Relaxed surfaces of Li6SrCa3P2N8 (P21/c)

Miller indices refer to the conventional cell with roughly a = 5.6 Å, b = 7.0 Å, c = 12.2 Å, beta = 91.2°. A slab's termination, or an adsorbate's site, needn't be the most stable one. Unless it was free, the lattice is the bulk crystal's, which may come from another functional.

A (12-2) slab (24 Ca, 48 Li, 64 N, 16 P and 8 Sr atoms), relaxed in r2SCAN with the first 72 atoms held:
160
Lattice="13.3724 0 0 3.907 13.5777 0 0 0 25.588" pbc="T T F"
Li 13.816 2.74 10.71
P 2.112 6.724 10.673
N 1.247 0.98 11.015
Ca 4.882 5.904 10.998
N 4.421 11.872 10.954
N 2.565 5.151 11.097
N 3.358 7.811 11.085
N 14.297 10.622 11.21
Li 6.773 0.017 11.296
N 12.011 0.277 11.271
Sr 3.679 2.565 11.446
Ca 10.366 2.565 11.446
N 12.346 3.902 11.374
N 14.077 7.145 11.437
Sr 5.633 9.354 11.446
Ca 12.319 9.354 11.446
Li 9.551 9.855 11.395
Ca 13.78 12.873 11.377
N 8.386 1.228 11.517
Ca 10.859 5.835 11.514
Li 15.087 8.853 11.496
N 10.561 11.563 11.454
N 8.72 4.853 11.62
Li 13.959 5.113 11.596
N 10.341 8.086 11.681
N 7.908 10.897 11.806
N 8.701 13.557 11.795
N 6.112 4.15 11.877
N 6.844 6.836 11.937
Ca 6.384 12.804 11.893
Li 6.915 2.39 12.182
P 9.154 11.984 12.218
P 7.31 5.271 12.379
Li 8.413 7.988 12.397
Li 13.213 1.245 12.495
Li 16.516 12.323 12.48
Li 2.672 5.167 13.093
Li 3.276 7.667 13.108
P 8.574 1.141 13.209
Li 11.379 12.003 13.191
Li 8.969 4.022 13.406
P 10.638 8.007 13.37
N 9.773 2.263 13.711
Ca 13.407 7.186 13.695
N 12.947 13.154 13.651
N 11.091 6.433 13.793
N 11.884 9.094 13.782
N 9.451 11.905 13.907
Li 1.926 1.299 13.992
N 7.164 1.559 13.968
Ca 5.026 0.577 14.073
Ca 5.519 3.848 14.142
Sr 12.205 3.848 14.142
N 7.499 5.185 14.071
N 9.231 8.427 14.134
Ca 7.473 10.636 14.142
Sr 14.159 10.636 14.142
Li 4.704 11.137 14.092
N 3.539 2.51 14.214
Ca 6.012 7.118 14.211
Li 10.241 10.136 14.193
N 5.714 12.846 14.151
N 3.874 6.136 14.316
Li 9.112 6.396 14.292
N 5.495 9.368 14.377
N 13.32 1.262 14.491
N 16.434 12.179 14.503
Ca 11.003 0.509 14.59
N 14.638 5.433 14.573
N 15.37 8.119 14.634
Li 2.069 3.673 14.878
P 4.307 13.266 14.915
Li 4.769 1.186 7.783
Li 7.359 9.834 7.767
Li 12.682 2.12 8.2
Ca 9.83 4.53 8.221
Li 13.529 5.515 8.332
Li 14.348 8.66 8.279
N 9.12 10.6 8.329
P 8.753 12.154 8.275
Li 15.402 12.222 8.307
N 9.909 13.27 8.362
N 7.542 3.724 8.484
P 7.112 5.274 8.492
N 8.271 6.392 8.502
N 7.249 12.629 8.474
Li 5.423 3.568 8.72
N 5.604 5.688 8.668
Li 6.52 7.594 8.677
Ca 4.972 11.495 8.652
N 13.187 0.016 8.841
Ca 1.967 1.151 8.754
Ca 3.641 8.389 8.796
N 15.445 10.265 8.762
Sr 8.215 1.118 8.86
N 13.675 3.64 8.941
Ca 2.581 4.468 8.852
Sr 10.391 8.047 8.901
N 3.896 2.401 9.006
N 15.165 6.785 8.996
N 5.894 9.404 8.958
N 11.065 2.849 9.143
Ca 11.304 11.409 9.089
N 13.512 12.248 9.111
N 11.71 5.581 9.203
N 12.77 9.521 9.151
Li 11.49 0.835 9.499
P 14.014 10.661 9.519
P 12.212 4.006 9.662
Li 4.608 0.389 9.85
Li 13.259 7.206 9.753
Li 7.574 10.697 9.83
Li 7.57 3.749 10.513
Li 8.185 6.468 10.53
Li 16.17 10.829 10.529
P 3.949 13.462 10.507
Li 8.315 2.664 15.075
P 2.471 6.529 15.081
Li 3.622 9.161 15.059
Li 11.607 13.523 15.058
Li 11.277 6.024 15.738
Li 12.218 9.293 15.758
Li 6.533 12.785 15.835
P 3.673 2.407 15.926
Li 4.395 5.577 16.089
P 5.778 9.329 16.069
N 4.175 0.832 16.385
N 4.819 3.564 16.445
N 7.022 10.469 16.437
N 6.28 7.742 16.477
Ca 8.488 8.582 16.499
N 2.21 2.773 16.647
N 11.989 4.011 16.582
N 13.898 10.587 16.63
N 4.627 13.205 16.592
Ca 13.304 1.945 16.736
Sr 7.67 5.295 16.728
N 2.698 6.397 16.747
Sr 9.401 11.943 16.687
Ca 13.918 5.262 16.834
N 4.347 9.726 16.825
Ca 16.151 11.601 16.792
N 10.281 0.725 16.92
Li 10.462 2.844 16.868
Ca 14.82 8.495 16.936
Li 13.272 12.397 16.911
N 7.614 0.021 17.086
P 8.773 1.139 17.096
N 8.343 2.688 17.104
N 12.542 7.361 17.114
N 9.883 6.72 17.226
Li 2.356 0.898 17.256
Li 4.39 7.768 17.281
P 11.038 7.837 17.313
N 10.671 9.391 17.259
Li 5.444 11.331 17.309
Ca 6.055 1.882 17.367
Li 3.203 4.293 17.388
Li 11.116 5.226 17.805
Li 12.433 10.157 17.821

A (102) slab (18 Ca, 36 Li, 48 N, 12 P and 6 Sr atoms), relaxed in r2SCAN with the first 44 atoms held:
120
Lattice="7.0145 0 0 0 16.9151 0 0 0 27.8517" pbc="T T F"
Li 2.199 2.571 11.826
Li 1.308 11.028 11.826
Li 4.815 3.81 11.899
Li 5.707 12.267 11.899
Ca 5.015 7.029 12.067
Ca 5.507 15.487 12.067
Li 1.69 4.809 12.543
N 0.093 6.011 12.501
Li 1.817 13.267 12.543
N 3.415 14.469 12.501
N 3.615 5.218 12.62
N 6.907 13.675 12.62
N 2.187 3.173 13.69
Li 6.439 4.514 13.717
N 1.32 11.63 13.69
Li 4.083 12.971 13.717
N 4.98 3.104 13.751
N 5.542 11.562 13.751
Sr 0 1.23 13.926
Ca 3.507 1.23 13.926
P 3.612 4.115 13.855
Ca 0 9.687 13.926
Sr 3.507 9.687 13.926
P 6.91 12.573 13.855
P 0.105 6.801 13.997
P 3.402 15.259 13.997
Li 2.932 6.403 14.135
N 1.473 7.812 14.101
Li 0.575 14.86 14.135
N 2.035 16.27 14.101
N 5.694 7.744 14.162
N 4.828 16.201 14.162
N 0.108 5.699 15.231
N 3.4 14.157 15.231
Li 5.197 6.107 15.309
Li 5.325 14.565 15.309
N 3.6 4.905 15.35
N 6.922 13.363 15.35
Ca 1.507 3.887 15.785
Ca 2 12.345 15.785
Li 1.308 7.107 15.953
Li 5.707 8.346 16.025
Li 2.199 15.564 15.953
Li 4.815 16.803 16.025
Ca 5.421 2.249 7.89
Li 5.067 8.002 7.934
Ca 5.137 10.77 7.958
Li 1.837 10.561 8.21
Li 1.796 0.233 8.287
Li 1.643 8.329 8.258
N 0.059 9.727 8.424
N 3.445 1.408 8.479
N 3.527 9.199 8.475
N 6.743 0.597 8.58
Li 4.709 16.783 8.789
N 2.179 7.089 9.613
N 4.949 7.08 9.593
N 1.339 15.483 9.568
P 3.562 8.041 9.726
Li 6.594 8.282 9.747
N 5.582 15.3 9.722
P 6.914 16.364 9.727
Ca 3.456 5.139 9.842
Li 0.671 1.791 9.916
P 3.386 2.263 9.863
N 4.909 3.289 9.896
P 0.117 10.619 9.866
N 1.498 11.591 9.879
Ca 0.094 13.544 9.923
Sr 3.453 13.989 9.92
N 2.026 3.308 10.011
Sr 0.043 4.988 10.041
N 5.702 11.576 9.958
Li 3.109 10.406 10.127
Li 5.395 1.466 10.951
N 6.965 0.282 11.241
N 3.468 1.336 11.234
N 3.612 8.847 11.219
N 0.107 9.602 11.168
Li 5.237 9.994 11.245
Ca 2.083 16.399 11.603
Ca 1.55 7.81 11.711
Ca 5.058 3.107 16.141
Ca 5.59 11.433 16.248
Li 1.729 0.922 16.607
N 0.105 2.07 16.633
N 6.976 9.581 16.618
N 3.458 10.634 16.611
N 3.615 1.314 16.684
Li 1.888 9.45 16.901
Li 6.617 0.51 17.725
Sr 3.55 5.928 17.811
N 5.533 7.609 17.841
Li 4.178 9.126 17.936
Sr 6.96 13.843 17.931
Ca 3.601 14.287 17.929
N 2.194 16.256 17.894
P 3.624 0.297 17.985
Ca 6.963 5.778 18.01
N 1.402 7.628 17.956
P 6.893 8.654 17.989
N 5.005 16.241 17.973
Li 3.087 2.635 18.105
P 0.055 2.876 18.126
P 3.407 11.468 18.125
N 2.074 12.532 18.129
N 5.686 3.828 18.239
N 1.442 3.837 18.258
N 4.846 12.349 18.284
Li 1.202 11.049 19.063
N 3.236 10.319 19.272
N 3.566 1.19 19.427
N 0.02 1.717 19.377
N 6.953 9.509 19.373
Li 5.345 0.356 19.642
Li 5.15 2.588 19.593
Li 5.303 10.683 19.565
Ca 1.629 0.147 19.894
Li 1.56 2.915 19.918
Ca 1.914 8.667 19.961

A (11-1) slab (18 Ca, 36 Li, 48 N, 12 P and 6 Sr atoms), relaxed in r2SCAN with the first 47 atoms held:
120
Lattice="9.0337 0 0 -3.4187 12.965 0 0 0 28.0238" pbc="T T F"
Li -2.399 10.979 11.83
Li 1.949 0.412 11.88
Ca 8.17 2.154 11.897
Li 5.357 3.897 11.913
Ca 1.944 8.637 11.897
Li 6.286 6.295 11.963
Ca 0.086 5.316 12.102
N 6.133 1.04 12.463
Li 4.372 0.048 12.649
N -0.033 7.569 12.623
N 0.601 11.002 12.653
N 6.994 4.564 12.782
Li -0.613 9.434 12.759
Ca 3.334 6.092 13.488
N 2.648 0.159 13.736
Li 5.108 2.257 13.656
N 4.509 4.118 13.777
N 5.6 6.679 13.846
N -1.893 10.585 13.756
Li -1.653 7.587 13.894
P -0.44 11.469 13.853
P 6.803 0.715 13.996
Sr 1.86 2.872 13.987
P 5.949 5.03 13.978
Sr 4.667 9.355 13.987
P 0.74 7.241 14.121
Li 1.953 11.123 14.08
N 3.734 12.031 14.128
N 8.244 1.627 14.197
N 1.071 5.586 14.238
N 2.193 8.125 14.218
Li 7.644 3.487 14.318
Ca -3.034 12.618 14.485
N 5.759 1.181 15.192
Li 0.913 9.275 15.215
Li -0.653 5.697 15.325
N -0.3 7.707 15.321
N 0.333 11.141 15.35
N 6.62 4.705 15.511
Ca 3.633 0.429 15.872
Li 3.048 12.415 16.011
Li 7.396 1.848 16.061
Ca 4.583 3.59 16.077
Li 1.77 5.333 16.094
Li 2.699 7.731 16.144
Ca -1.643 10.073 16.077
Ca 5.533 6.752 16.282
Ca 3.4 4.057 7.851
Ca 5.235 7.762 7.947
Li 0.558 1.745 8.044
Li -2.219 11.021 7.957
Li 4.281 11.628 8.24
Li 2.639 8.147 8.325
N 3.638 6.25 8.381
N -2.873 12.716 8.408
N 4.108 9.586 8.476
N 1.592 3.292 8.662
Ca 6.933 4.592 9.323
Li 8.365 0.655 9.6
N 8.152 2.679 9.565
Li 1.914 6.065 9.582
N 1.65 9.147 9.645
N 2.768 11.713 9.619
N 0.043 5.317 9.747
P 3.066 10.055 9.692
P 0.477 3.68 9.775
P 4.377 5.821 9.848
N -1.765 10.646 9.839
P -2.089 12.365 9.815
N 4.669 4.144 9.851
N 5.841 6.708 9.934
Li 5.443 10.022 9.925
Sr 5.186 1.176 9.986
Li 2.084 1.996 10.042
Sr -0.684 7.859 10.035
N 2.804 0.215 10.077
Ca 0.472 11.137 10.22
Li 4.495 7.882 10.936
Li 2.914 4.224 11.007
N 3.37 6.217 11.082
N -3.109 12.711 11.106
N 3.901 9.711 11.174
N 1.153 3.318 11.335
Ca 3.789 11.93 11.738
N 2.541 2.456 16.685
N 5.449 8.99 16.787
N -3.071 12.425 16.811
Li 0.863 1.397 16.949
N 3.388 5.99 16.897
Li 4.811 10.785 17.021
Li 1.445 3.637 17.805
Ca -0.191 7.57 17.781
N 2.034 8.141 17.935
N 8.085 1.576 18.03
Sr 7.335 4.631 18.029
Sr 1.182 10.606 18.028
Li -1.676 12.021 18.11
N 3.574 11.98 18.068
P 5.017 12.854 18.088
P 3.238 2.137 18.223
N 0.976 5.513 18.181
P 2.454 6.541 18.177
Li 3.858 8.76 18.226
N 3.558 0.46 18.315
P 6.266 8.724 18.295
N -1.309 9.653 18.318
N 4.652 3.013 18.361
N 6.599 7.051 18.373
Li 4.212 4.961 18.514
Ca 5.81 1.041 18.571
N 2.081 2.516 19.391
N 5.283 9.214 19.491
N -3.129 12.555 19.512
N 3.247 6.253 19.578
Li 4.485 10.991 19.62
Li 2.329 0.531 19.757
Li 4.968 7.275 19.835
Li -2.329 10.468 19.845
Ca 0.057 1.744 20.024
Ca 1.867 4.774 20.235
